Relaxed structures from a DFT study of an N dangling bond (backed by two Si and one Ga) near the interface of Si3N4 on the polar faces of Al0.25Ga0.75N

They can include metastable forms and reference structures, such as a clean host or a free molecule. Learned potentials proposed many of the starting structures, and made any amorphous part.

A reaction's end (Al20Ga55H22N146Si50, net moment 1 μB), relaxed in r2SCAN:
293
Lattice="11.4786 0 0 -0.4415 11.4701 0 -0.3003 -0.2072 23.7841" pbc="T T T"
H 7.273 10.324 0.018
N 10.196 1.201 0.476
N 0.041 6.631 0.539
N 9.173 4.408 0.681
N 6.99 1.982 0.78
N 3.831 2.716 0.834
N 0.749 3.523 0.839
N 6.089 5.028 0.765
N 2.126 8.9 0.835
N 10.563 9.682 0.816
N 4.303 11.081 0.777
N 1.636 0.419 0.942
N 3.102 5.807 0.94
N 8.303 7.372 0.916
N 5.243 8.044 0.905
N 7.468 10.425 1.003
Ga 8.74 2.499 1.242
Ga 10.14 7.859 1.327
Al 9.25 10.97 1.311
Ga 6.536 0.28 1.422
Ga 3.359 0.895 1.436
Al 0.405 1.68 1.353
Ga 5.688 3.19 1.396
Ga 10.95 4.873 1.398
Ga 7.834 5.573 1.442
Al 4.764 6.271 1.446
Ga 1.792 7.051 1.369
Al 0.84 10.19 1.408
Ga 2.579 4.1 1.454
Ga 6.986 8.634 1.538
Ga 3.902 9.332 1.492
N 9.229 10.94 3.228
N 0.359 1.757 3.269
N 8.791 2.517 3.25
N 10.965 4.848 3.309
N 10.104 7.844 3.287
N 0.863 10.078 3.319
N 6.529 0.209 3.369
N 3.492 0.957 3.382
N 5.664 3.323 3.354
N 2.577 4.06 3.402
N 7.825 5.549 3.365
N 4.826 6.332 3.368
N 1.738 7.115 3.365
N 6.948 8.616 3.446
N 3.899 9.323 3.417
Ga 1.685 0.448 3.917
Ga 10.099 1.244 3.939
Ga 6.999 2.016 3.931
Ga 9.202 4.288 3.948
Al 3.044 5.833 3.921
Ga 10.549 9.652 3.925
Ga 3.904 2.756 3.985
Ga 0.806 3.521 3.963
Al 6.088 5.059 3.971
Ga -0.03 6.612 3.985
Ga 8.332 7.345 3.971
Al 5.218 8.081 4.011
Al 2.139 8.859 3.992
Ga 7.457 10.437 3.966
Ga 4.346 11.146 4.032
N 3.002 5.85 5.847
N 1.697 0.465 5.889
N 10.101 1.231 5.892
N 6.992 1.96 5.902
N 3.9 2.754 5.927
N 0.778 3.548 5.919
N 9.254 4.302 5.898
N 6.108 5.046 5.856
N -0.026 6.561 5.935
N 8.335 7.362 5.907
N 5.194 8.134 5.891
N 2.168 8.856 5.893
N 10.539 9.654 5.876
N 7.425 10.459 5.917
N 4.373 11.132 5.984
Al 6.552 0.215 6.532
Ga 8.765 2.502 6.513
Ga 5.673 3.262 6.533
Ga 2.576 4.057 6.517
Al 10.984 4.807 6.516
Ga 7.876 5.56 6.495
Ga 4.778 6.325 6.517
Al 1.724 7.101 6.49
Ga 10.114 7.873 6.522
Ga 6.98 8.648 6.504
Al 3.896 9.369 6.525
Ga 0.836 10.148 6.544
Ga 9.214 10.92 6.539
Ga 3.458 0.968 6.56
Ga 0.388 1.741 6.556
N 6.545 0.218 8.437
N 10.992 4.798 8.411
N 7.83 5.555 8.431
N 1.73 7.104 8.38
N 6.95 8.632 8.449
N 3.924 9.334 8.415
N 3.431 1.007 8.522
N 0.424 1.708 8.531
N 8.764 2.504 8.457
N 5.638 3.288 8.491
N 2.621 4.016 8.478
N 4.833 6.322 8.476
N 10.107 7.906 8.459
N 0.852 10.198 8.513
N 9.218 10.92 8.488
Ga 9.202 4.315 9.03
Ga -0.035 6.608 9.023
Ga 8.317 7.362 9.013
Al 5.226 8.098 9.033
Ga 10.093 1.236 9.11
Ga 6.986 2.001 9.095
Al 3.905 2.763 9.101
Ga 0.849 3.534 9.111
Al 6.111 5.037 9.05
Ga 3.026 5.825 9.09
Ga 2.155 8.867 9.122
Ga 7.439 10.413 9.093
Ga 4.317 11.138 9.066
Al 1.729 0.456 9.161
Ga 10.564 9.686 9.171
N 6.131 5.007 10.944
N -0.012 6.645 10.945
N 8.341 7.38 10.921
N 5.213 8.099 10.92
N 3.909 2.775 11.001
N 9.198 4.315 10.955
N 2.97 5.855 11.037
N 4.273 11.057 11.007
N 1.701 0.472 11.084
N 10.088 1.306 11.064
N 7.048 1.985 11.067
N 0.829 3.522 11.115
N 2.172 8.826 11.091
N 7.454 10.421 11.057
N 10.56 9.729 11.161
Ga 10.967 4.878 11.525
Ga 6.48 0.168 11.596
Al 0.379 1.739 11.58
Al 8.794 2.581 11.585
Ga 5.677 3.236 11.632
Ga 7.861 5.624 11.584
Ga 4.789 6.283 11.557
Ga 10.098 7.897 11.593
Ga 6.99 8.606 11.566
Al 3.924 9.277 11.613
Ga 3.49 0.977 11.705
Al 1.671 7.085 11.678
Ga 2.614 4.072 11.78
Ga 9.179 11.017 11.776
Ga 0.907 10.139 11.895
H 0.022 0.211 13.097
H 0.2 1.103 13.222
H 3.739 1.14 13.291
N 6.081 0.01 13.424
N 8.948 2.941 13.394
N 10.791 5.206 13.452
N 8.075 5.773 13.5
N 5.009 6.112 13.455
N 9.992 7.823 13.491
N 6.979 8.284 13.453
N 1.395 7.151 13.552
N 4.06 8.691 13.563
N 5.568 3.148 13.723
N 2.951 4.281 13.656
N 8.995 0.005 13.83
N 1.588 9.825 13.838
H -0.016 4.542 13.869
Si 9.148 4.568 13.936
H 6.54 3.391 13.95
Si 8.396 7.42 14.007
Si 5.489 7.621 14.046
H 4.259 9.626 13.959
Si -0.215 6.847 14.116
Si 4.554 4.66 14.21
H 0.446 2.66 14.286
Si 2.386 8.339 14.326
Si 5.575 1.343 14.443
H 9.29 10.97 14.374
Si 6.935 11.191 14.496
Si 8.815 1.723 14.582
N 0.545 3.392 14.996
Si 2.171 3.901 15.116
Si 0.876 10.595 15.114
N 7.231 1.396 15.153
N 1.497 0.806 15.369
N 9.198 4.32 15.604
N 10.654 10.634 15.561
N 3.358 2.731 15.704
N 8.463 7.864 15.716
N 4.637 0.456 15.772
N 10.087 1.834 15.772
N 5.686 7.652 15.76
N 6.572 10.177 15.794
N 4.701 4.83 15.944
N -0.387 6.795 15.87
Si 10.611 3.455 16.028
N 2.803 8.038 16.017
Si 3.002 1.171 16.14
Si -0.121 0.796 16.157
H 9.04 5.113 16.212
N 1.944 5.251 16.245
Si 7.031 8.59 16.298
Si 4.528 3.338 16.837
Si 9.802 7.587 16.754
Si 4.369 7.924 16.755
N 1.285 10.032 16.762
Si 5.254 10.862 16.783
H 6.411 2.06 16.923
Si 0.495 5.751 17.005
Si 3.437 5.391 17.054
Si -0.364 10.193 17.174
N 4.24 9.57 17.395
N 11.071 4.204 17.468
Si 2.505 9.162 17.458
N 5.686 2.361 17.581
H 6.807 6.044 17.693
N 2.578 1.351 17.788
N 10.301 8.909 17.81
N -0.15 0.313 17.88
N 9.395 6.431 17.943
N 6.847 0.119 18.035
N 4.053 6.695 17.957
N 7.08 8.765 18.012
N 3.483 4 18.052
H 2.03 0.612 18.201
N 0.603 6.741 18.445
H 8.733 2.135 18.522
Si 7.923 5.989 18.649
Si 7.365 10.358 18.74
Si 2.66 2.73 18.793
Si 10.057 3.882 18.909
Si 5.909 1.275 19.011
N 9.636 2.202 18.986
N 8.349 4.424 19.196
Si 10.563 6.508 19.227
N 2.101 8.845 19.196
Si 10.352 0.681 19.29
N 8.97 10.667 19.371
Si 10.104 9.291 19.509
Si 6.496 8.122 19.576
Si 4.269 6.274 19.678
N 4.971 -0.065 19.813
N 1.287 3.023 19.825
Si 1.601 7.263 19.798
N 10.923 4.974 19.934
N 3.801 2.302 19.981
N 5.42 4.901 20.019
N 2.56 5.855 20.133
N 7.494 6.858 20.104
N 4.888 7.92 20.129
N 6.393 2.475 20.232
N 9.896 7.764 20.179
N 6.632 9.751 20.178
Si 7.105 4.043 20.295
N 2.135 0.315 20.368
Si 1.712 10.059 20.442
Si 1.119 4.65 20.471
N -0.034 9.884 20.465
Si 4.887 3.369 20.611
Si 3.767 0.741 20.653
Si 4.776 9.734 20.661
Si 1.121 1.593 20.913
N 10.981 0.932 21.006
H -0.392 10.699 20.98
Si 8.689 7.369 21.327
N 0.703 7.365 21.419
H 0.162 8.23 21.378
N 3.133 9.875 21.536
Si 7.256 10.091 21.775
N 8.362 0.281 22.019
N 7.344 4.32 22.035
N 0.77 4.827 22.185
N 9.543 6.026 22.22
N 8.202 8.744 22.178
N 4.067 0.942 22.332
N 4.503 3.647 22.268
N 5.526 10.146 22.265
H 7.558 0.825 22.355
Si 9.802 1.255 22.379
N 1.663 2.295 22.398
N 10.104 3.035 22.38
H 5.467 6.141 22.392
Si -0.165 6.24 22.503
Si 8.954 4.403 22.69
Si 5.761 4.751 22.795
Si 4.046 10.828 22.812
Si 3.419 2.413 22.898
Si 0.366 3.349 22.899
H 1.902 8.674 23.597
H 10.21 9.452 23.576
H 7.945 7.325 23.689
H 4.972 7.896 23.668

A reaction's end (Al20Ga55H22N146Si50, net moment 1 μB), relaxed in HSE06:
293
Lattice="11.4786 0 0 -0.4415 11.4701 0 -0.3003 -0.2072 23.7841" pbc="T T T"
H 7.284 10.315 0.021
N 10.198 1.204 0.472
N 0.041 6.634 0.533
N 9.175 4.413 0.677
N 6.991 1.982 0.8
N 3.832 2.718 0.832
N 0.752 3.526 0.834
N 6.091 5.029 0.765
N 2.123 8.902 0.845
N 10.562 9.683 0.826
N 4.305 11.077 0.772
N 8.305 7.374 0.919
N 5.243 8.043 0.916
N 1.636 0.417 0.957
N 3.1 5.808 0.962
N 7.469 10.421 1.006
Ga 8.743 2.501 1.241
Ga 10.14 7.859 1.333
Al 9.25 10.971 1.316
Ga 6.538 0.276 1.423
Ga 3.363 0.895 1.434
Al 0.405 1.681 1.354
Ga 5.687 3.193 1.396
Ga 10.952 4.875 1.393
Ga 7.834 5.575 1.442
Ga 1.788 7.052 1.375
Al 0.838 10.191 1.422
Ga 2.579 4.096 1.458
Al 4.763 6.269 1.454
Ga 6.987 8.632 1.546
Ga 3.9 9.33 1.496
N 9.225 10.935 3.234
N 0.356 1.756 3.27
N 8.79 2.515 3.25
N 10.962 4.846 3.307
N 10.1 7.839 3.293
N 0.859 10.074 3.33
N 6.525 0.203 3.371
N 3.492 0.954 3.381
N 5.66 3.321 3.356
N 2.573 4.053 3.404
N 7.824 5.546 3.366
N 4.824 6.327 3.375
N 1.731 7.111 3.371
N 3.895 9.319 3.421
N 6.947 8.611 3.453
Ga 1.685 0.445 3.912
Ga 10.095 1.24 3.938
Ga 6.996 2.011 3.925
Ga 9.2 4.285 3.949
Al 3.039 5.828 3.92
Ga 10.544 9.645 3.93
Ga 3.901 2.753 3.987
Ga 0.801 3.52 3.963
Al 6.086 5.054 3.974
Ga -0.035 6.606 3.993
Ga 8.329 7.34 3.979
Al 5.213 8.076 4.015
Al 2.136 8.851 3.998
Ga 7.451 10.433 3.969
Ga 4.343 11.141 4.034
N 2.995 5.839 5.848
N 1.691 0.455 5.886
N 10.092 1.221 5.889
N 6.984 1.953 5.897
N 3.891 2.745 5.929
N 0.771 3.539 5.918
N 9.247 4.295 5.899
N 6.103 5.038 5.859
N -0.035 6.554 5.943
N 8.332 7.355 5.915
N 5.189 8.124 5.895
N 2.161 8.846 5.9
N 10.531 9.646 5.882
N 7.419 10.449 5.921
N 4.365 11.123 5.984
Al 6.544 0.207 6.53
Ga 8.758 2.492 6.508
Ga 5.666 3.253 6.53
Ga 2.566 4.047 6.521
Al 10.978 4.796 6.521
Ga 7.869 5.553 6.497
Ga 4.769 6.314 6.516
Al 1.718 7.087 6.493
Ga 10.109 7.868 6.535
Ga 6.972 8.639 6.506
Al 3.891 9.359 6.523
Ga 0.827 10.141 6.544
Ga 9.207 10.912 6.542
Ga 3.449 0.958 6.559
Ga 0.38 1.73 6.55
N 6.532 0.207 8.434
N 8.752 2.492 8.449
N 10.983 4.782 8.416
N 7.819 5.546 8.434
N 1.72 7.085 8.385
N 3.918 9.32 8.414
N 3.419 0.99 8.52
N 0.409 1.688 8.516
N 5.628 3.276 8.487
N 2.607 4 8.482
N 4.82 6.307 8.476
N 10.1 7.902 8.478
N 6.94 8.618 8.451
N 0.84 10.182 8.517
N 9.206 10.906 8.494
Ga 9.19 4.299 9.023
Ga -0.046 6.591 9.028
Ga 8.307 7.351 9.018
Al 5.217 8.08 9.031
Ga 10.082 1.228 9.106
Ga 6.976 1.99 9.088
Al 3.895 2.747 9.095
Ga 0.835 3.503 9.121
Al 6.098 5.024 9.051
Ga 3.016 5.806 9.097
Ga 2.148 8.85 9.106
Ga 7.422 10.401 9.085
Ga 4.307 11.125 9.064
Al 1.712 0.446 9.16
Ga 10.555 9.686 9.189
N 9.174 4.298 10.946
N 6.116 4.989 10.947
N 8.333 7.371 10.929
N 5.205 8.074 10.92
N 3.909 2.744 10.992
N 2.959 5.835 11.05
N -0.032 6.628 10.955
N 7.425 10.402 11.049
N 4.263 11.035 11.005
N 1.681 0.443 11.081
N 10.057 1.288 11.052
N 7.032 1.967 11.058
N 0.809 3.475 11.1
N 2.169 8.802 11.075
N 10.551 9.746 11.21
Ga 10.941 4.845 11.532
Ga 6.46 0.158 11.596
Al 0.347 1.7 11.635
Al 8.774 2.569 11.58
Ga 5.667 3.214 11.628
Ga 7.849 5.609 11.576
Ga 4.777 6.261 11.571
Ga 10.089 7.892 11.601
Ga 6.974 8.589 11.565
Al 3.919 9.255 11.598
Ga 3.47 0.953 11.704
Al 1.652 7.074 11.67
Ga 2.622 4.031 11.772
Ga 9.126 11.02 11.754
Ga 0.937 10.118 11.863
H 0.967 4.812 12.932
H 1.47 5.337 13.109
H 0.236 1.527 13.217
H 3.694 1.111 13.282
N 6.106 0.025 13.433
N 8.899 2.947 13.391
N 10.614 5.297 13.438
N 8.027 5.772 13.502
N 5.026 6.102 13.469
N 9.964 7.824 13.499
N 6.964 8.293 13.458
N 1.358 7.212 13.559
N 4.046 8.691 13.556
N 5.621 3.122 13.741
N 3.059 4.213 13.663
N 9.027 0.003 13.81
N 1.578 9.869 13.814
H 6.606 3.338 13.924
H 4.264 9.627 13.935
Si 9.086 4.557 13.965
Si 8.368 7.417 14.015
Si 5.477 7.621 14.049
Si -0.243 6.854 14.139
H 0.386 2.824 14.182
Si 4.62 4.633 14.237
Si 2.372 8.382 14.324
H 9.33 10.987 14.361
Si 5.633 1.351 14.471
Si 6.965 11.185 14.495
Si 8.848 1.723 14.573
N 0.531 3.516 14.924
Si 2.184 3.921 15.102
Si 0.901 10.642 15.108
N 7.279 1.374 15.174
N 1.528 0.845 15.381
N 10.677 10.682 15.526
N 9.15 4.314 15.628
N 10.13 1.879 15.738
N 3.363 2.76 15.733
N 8.454 7.856 15.72
N 4.665 0.487 15.776
N 5.677 7.665 15.759
N 6.588 10.182 15.798
N -0.388 6.807 15.878
Si 10.626 3.515 15.977
N 4.742 4.833 15.969
N 2.8 8.075 16.011
Si -0.09 0.841 16.134
Si 3.028 1.198 16.153
H 8.997 5.109 16.231
N 1.97 5.276 16.238
Si 7.026 8.593 16.3
N 1.284 10.055 16.746
Si 9.8 7.594 16.756
Si 4.363 7.949 16.754
Si 5.272 10.879 16.784
H 6.419 2.064 16.941
Si 4.539 3.348 16.858
Si 0.51 5.765 16.997
Si 3.458 5.4 17.055
Si -0.37 10.222 17.144
N 11.081 4.233 17.441
Si 2.503 9.188 17.447
N 4.239 9.594 17.385
N 5.69 2.362 17.593
H 6.81 6.067 17.703
N 2.599 1.362 17.799
N 10.299 8.933 17.784
N -0.151 0.334 17.855
N 9.4 6.442 17.947
N 6.846 0.129 18.04
N 4.053 6.716 17.952
N 7.08 8.775 18.013
N 3.499 4.02 18.071
H 2.049 0.624 18.209
N 0.609 6.76 18.435
H 8.753 2.159 18.504
Si 7.931 6.006 18.656
Si 7.369 10.368 18.736
Si 2.677 2.742 18.801
Si 10.068 3.905 18.884
Si 5.909 1.287 19.02
N 9.654 2.226 18.967
N 8.358 4.441 19.197
Si 10.574 6.524 19.224
N 2.107 8.861 19.183
Si 10.363 0.701 19.272
N 8.978 10.685 19.353
Si 10.11 9.311 19.486
Si 6.501 8.133 19.575
Si 4.273 6.288 19.672
N 4.983 -0.055 19.818
N 1.302 3.041 19.825
Si 1.605 7.277 19.784
N 10.937 4.986 19.92
N 3.816 2.306 19.988
N 5.425 4.916 20.03
N 2.563 5.873 20.127
N 7.499 6.871 20.107
N 4.893 7.935 20.123
N 6.401 2.494 20.231
N 9.899 7.786 20.166
N 6.641 9.761 20.175
Si 7.11 4.064 20.294
N 2.14 0.329 20.363
N -0.026 9.902 20.439
Si 1.719 10.074 20.426
Si 1.127 4.668 20.465
Si 4.898 3.378 20.616
Si 3.773 0.742 20.659
Si 4.785 9.749 20.655
Si 1.129 1.61 20.905
N 10.988 0.948 20.994
H -0.384 10.715 20.953
Si 8.697 7.385 21.319
H 0.148 8.229 21.347
N 0.696 7.371 21.397
N 3.141 9.896 21.52
Si 7.265 10.099 21.771
N 8.375 0.284 22.019
N 7.35 4.332 22.034
N 0.772 4.835 22.179
N 9.548 6.036 22.21
N 8.206 8.751 22.177
H 7.569 0.833 22.336
N 4.068 0.946 22.336
N 4.51 3.65 22.271
N 5.533 10.155 22.258
Si 9.812 1.262 22.375
N 1.668 2.304 22.394
N 10.109 3.041 22.383
H 5.465 6.145 22.397
Si -0.166 6.245 22.492
Si 8.959 4.412 22.687
Si 5.765 4.755 22.794
Si 4.052 10.833 22.807
Si 3.422 2.419 22.895
Si 0.368 3.356 22.894
H 1.892 8.682 23.61
H 10.213 9.457 23.589
H 7.952 7.33 23.694
H 4.973 7.886 23.681

A reaction's end (Al20Ga55H22N146Si50, net moment 1 μB), relaxed in HSE06:
293
Lattice="11.4786 0 0 -0.4415 11.4701 0 -0.3003 -0.2072 23.7841" pbc="T T T"
H 7.299 10.319 0.021
N 10.198 1.202 0.476
N 0.039 6.632 0.533
N 9.173 4.409 0.678
N 6.992 1.981 0.8
N 3.832 2.715 0.832
N 0.751 3.523 0.836
N 6.089 5.027 0.762
N 2.124 8.902 0.844
N 10.564 9.683 0.828
N 4.306 11.077 0.771
N 8.306 7.373 0.919
N 5.245 8.043 0.914
N 1.637 0.417 0.958
N 3.101 5.807 0.961
N 7.472 10.422 1.008
Ga 8.744 2.499 1.245
Ga 10.141 7.859 1.333
Al 9.253 10.971 1.321
Ga 6.539 0.275 1.423
Ga 3.364 0.894 1.436
Al 0.406 1.68 1.357
Ga 5.688 3.192 1.396
Ga 10.952 4.873 1.393
Ga 7.833 5.574 1.44
Ga 1.789 7.052 1.372
Al 0.84 10.191 1.423
Ga 2.58 4.096 1.457
Al 4.765 6.269 1.453
Ga 6.988 8.632 1.544
Ga 3.902 9.33 1.496
N 9.23 10.939 3.237
N 0.36 1.758 3.273
N 8.794 2.517 3.253
N 10.965 4.848 3.306
N 10.104 7.842 3.292
N 0.864 10.077 3.33
N 6.529 0.206 3.37
N 3.497 0.956 3.382
N 5.664 3.323 3.355
N 2.577 4.056 3.404
N 7.827 5.548 3.364
N 4.829 6.331 3.373
N 1.735 7.115 3.368
N 3.9 9.323 3.42
N 6.95 8.615 3.451
Ga 1.689 0.449 3.915
Ga 10.1 1.244 3.941
Ga 7 2.014 3.928
Ga 9.204 4.288 3.949
Al 3.044 5.832 3.918
Ga 10.549 9.648 3.93
Ga 3.906 2.757 3.987
Ga 0.805 3.523 3.963
Al 6.09 5.057 3.974
Ga -0.03 6.609 3.989
Ga 8.331 7.343 3.976
Al 5.218 8.08 4.015
Al 2.142 8.855 3.996
Ga 7.455 10.436 3.969
Ga 4.348 11.144 4.035
N 3.003 5.847 5.846
N 1.699 0.464 5.889
N 10.101 1.229 5.894
N 6.992 1.959 5.901
N 3.9 2.752 5.928
N 0.779 3.546 5.919
N 9.254 4.301 5.899
N 6.11 5.044 5.859
N -0.027 6.56 5.937
N 8.335 7.361 5.911
N 5.196 8.132 5.894
N 2.169 8.854 5.896
N 10.538 9.652 5.88
N 7.426 10.456 5.92
N 4.374 11.13 5.986
Al 6.553 0.213 6.534
Ga 8.765 2.5 6.513
Ga 5.673 3.26 6.532
Ga 2.575 4.056 6.516
Al 10.985 4.804 6.518
Ga 7.876 5.559 6.497
Ga 4.778 6.323 6.516
Al 1.726 7.097 6.49
Ga 10.114 7.871 6.526
Ga 6.979 8.647 6.507
Al 3.898 9.366 6.526
Ga 0.836 10.147 6.543
Ga 9.214 10.918 6.541
Ga 3.459 0.966 6.56
Ga 0.389 1.739 6.554
N 6.546 0.216 8.439
N 10.992 4.794 8.413
N 7.83 5.552 8.432
N 1.73 7.101 8.381
N 3.925 9.331 8.416
N 3.433 1.004 8.521
N 0.423 1.705 8.53
N 8.763 2.501 8.457
N 5.638 3.285 8.49
N 2.62 4.014 8.477
N 4.832 6.319 8.475
N 10.106 7.903 8.462
N 6.95 8.63 8.452
N 0.851 10.194 8.511
N 9.217 10.917 8.49
Ga 9.202 4.311 9.03
Ga -0.035 6.606 9.022
Ga 8.316 7.359 9.015
Al 5.227 8.095 9.033
Ga 10.092 1.234 9.106
Ga 6.986 1.999 9.094
Al 3.904 2.761 9.099
Ga 0.85 3.53 9.11
Al 6.11 5.035 9.051
Ga 3.026 5.822 9.09
Ga 2.154 8.864 9.119
Ga 7.438 10.411 9.096
Ga 4.319 11.135 9.066
Al 1.729 0.453 9.155
Ga 10.564 9.684 9.172
N 6.13 5.003 10.945
N -0.014 6.64 10.945
N 8.339 7.377 10.923
N 5.213 8.093 10.921
N 3.908 2.772 10.999
N 9.198 4.312 10.955
N 2.968 5.852 11.038
N 4.276 11.051 11.006
N 1.7 0.466 11.075
N 10.086 1.303 11.059
N 7.046 1.982 11.065
N 0.83 3.517 11.112
N 2.168 8.824 11.087
N 7.454 10.418 11.062
N 10.558 9.725 11.163
Ga 10.968 4.872 11.525
Ga 6.48 0.166 11.6
Al 0.378 1.731 11.563
Al 8.793 2.579 11.582
Ga 5.675 3.232 11.629
Ga 7.861 5.62 11.583
Ga 4.787 6.278 11.559
Ga 10.097 7.892 11.594
Ga 6.989 8.602 11.568
Al 3.921 9.271 11.607
Ga 3.487 0.971 11.697
Al 1.669 7.084 11.677
Ga 2.613 4.068 11.779
Ga 9.181 11.017 11.774
Ga 0.904 10.139 11.893
H 0.044 0.249 13.084
H 0.225 1.17 13.213
H 3.708 1.127 13.285
N 6.087 0.028 13.43
N 8.951 2.938 13.391
N 10.795 5.2 13.452
N 8.078 5.765 13.498
N 5.011 6.101 13.456
N 9.987 7.812 13.49
N 6.976 8.273 13.455
N 1.389 7.153 13.551
N 4.056 8.682 13.561
N 5.564 3.14 13.731
N 2.947 4.281 13.657
N 8.998 0.012 13.835
N 1.586 9.824 13.835
H -0.017 4.537 13.874
Si 9.154 4.564 13.93
H 6.534 3.39 13.953
Si 8.393 7.409 14.008
Si 5.486 7.611 14.044
H 4.258 9.614 13.953
Si -0.219 6.842 14.114
Si 4.547 4.652 14.215
H 0.456 2.655 14.306
Si 2.383 8.34 14.323
H 9.292 10.981 14.378
Si 5.59 1.354 14.456
Si 6.938 11.201 14.502
Si 8.822 1.727 14.583
N 0.551 3.394 15.004
Si 2.173 3.908 15.123
Si 0.878 10.598 15.11
N 7.24 1.4 15.163
N 1.502 0.807 15.372
N 9.203 4.315 15.597
N 10.659 10.64 15.558
N 3.359 2.738 15.704
N 8.459 7.858 15.716
N 4.644 0.471 15.772
N 10.098 1.837 15.77
N 5.683 7.652 15.757
N 6.572 10.18 15.793
N 4.69 4.831 15.948
N -0.394 6.79 15.867
Si 10.614 3.458 16.026
N 2.802 8.04 16.016
Si 3.006 1.178 16.14
Si -0.113 0.798 16.156
H 9.039 5.104 16.205
N 1.938 5.253 16.253
Si 7.027 8.591 16.291
Si 4.521 3.34 16.841
Si 9.8 7.584 16.752
Si 4.368 7.928 16.752
N 1.285 10.033 16.756
Si 5.256 10.867 16.781
H 6.401 2.054 16.926
Si 0.484 5.752 17.006
Si 3.431 5.395 17.057
Si -0.363 10.195 17.17
Si 2.504 9.161 17.448
N 4.236 9.574 17.383
N 11.064 4.212 17.468
N 5.676 2.358 17.581
H 6.806 6.052 17.698
N 2.574 1.36 17.785
N 10.3 8.909 17.801
N -0.148 0.312 17.876
N 9.397 6.43 17.944
N 6.834 0.122 18.035
N 4.05 6.7 17.955
N 7.076 8.77 18.008
N 3.485 4.006 18.06
H 2.024 0.622 18.196
N 0.599 6.744 18.441
H 8.729 2.145 18.554
Si 7.926 5.994 18.652
Si 7.359 10.362 18.733
Si 2.665 2.731 18.797
Si 10.058 3.891 18.907
Si 5.894 1.282 19.011
N 9.646 2.21 18.983
N 8.351 4.43 19.201
Si 10.564 6.514 19.229
N 2.102 8.845 19.186
Si 10.357 0.684 19.287
N 8.968 10.672 19.36
Si 10.1 9.296 19.497
Si 6.495 8.125 19.57
Si 4.268 6.279 19.674
N 4.973 -0.065 19.813
N 1.296 3.03 19.829
Si 1.598 7.264 19.788
N 10.928 4.979 19.933
N 3.811 2.293 19.976
N 5.418 4.906 20.029
N 2.558 5.86 20.128
N 7.492 6.861 20.102
N 4.889 7.926 20.122
N 6.392 2.485 20.225
N 9.891 7.772 20.175
N 6.633 9.754 20.172
Si 7.099 4.056 20.295
N 2.133 0.319 20.36
N -0.032 9.889 20.445
Si 1.713 10.062 20.426
Si 1.121 4.659 20.47
Si 4.889 3.367 20.611
Si 3.765 0.732 20.655
Si 4.778 9.741 20.653
Si 1.124 1.599 20.909
N 10.985 0.933 21.005
H -0.388 10.701 20.961
Si 8.685 7.371 21.322
N 0.692 7.361 21.4
H 0.146 8.22 21.35
N 3.136 9.889 21.52
Si 7.257 10.089 21.769
N 8.371 0.273 22.025
N 7.343 4.322 22.034
N 0.768 4.827 22.183
N 9.54 6.027 22.215
N 8.193 8.739 22.177
H 7.566 0.822 22.343
N 4.062 0.94 22.332
N 4.503 3.642 22.267
N 5.527 10.148 22.256
Si 9.808 1.252 22.382
N 1.664 2.296 22.397
N 10.104 3.032 22.385
H 5.457 6.137 22.392
Si -0.172 6.237 22.493
Si 8.954 4.403 22.689
Si 5.758 4.748 22.791
Si 4.048 10.828 22.805
Si 3.418 2.412 22.895
Si 0.364 3.348 22.897
H 1.893 8.684 23.609
H 10.217 9.459 23.59
H 7.952 7.331 23.694
H 4.975 7.887 23.679
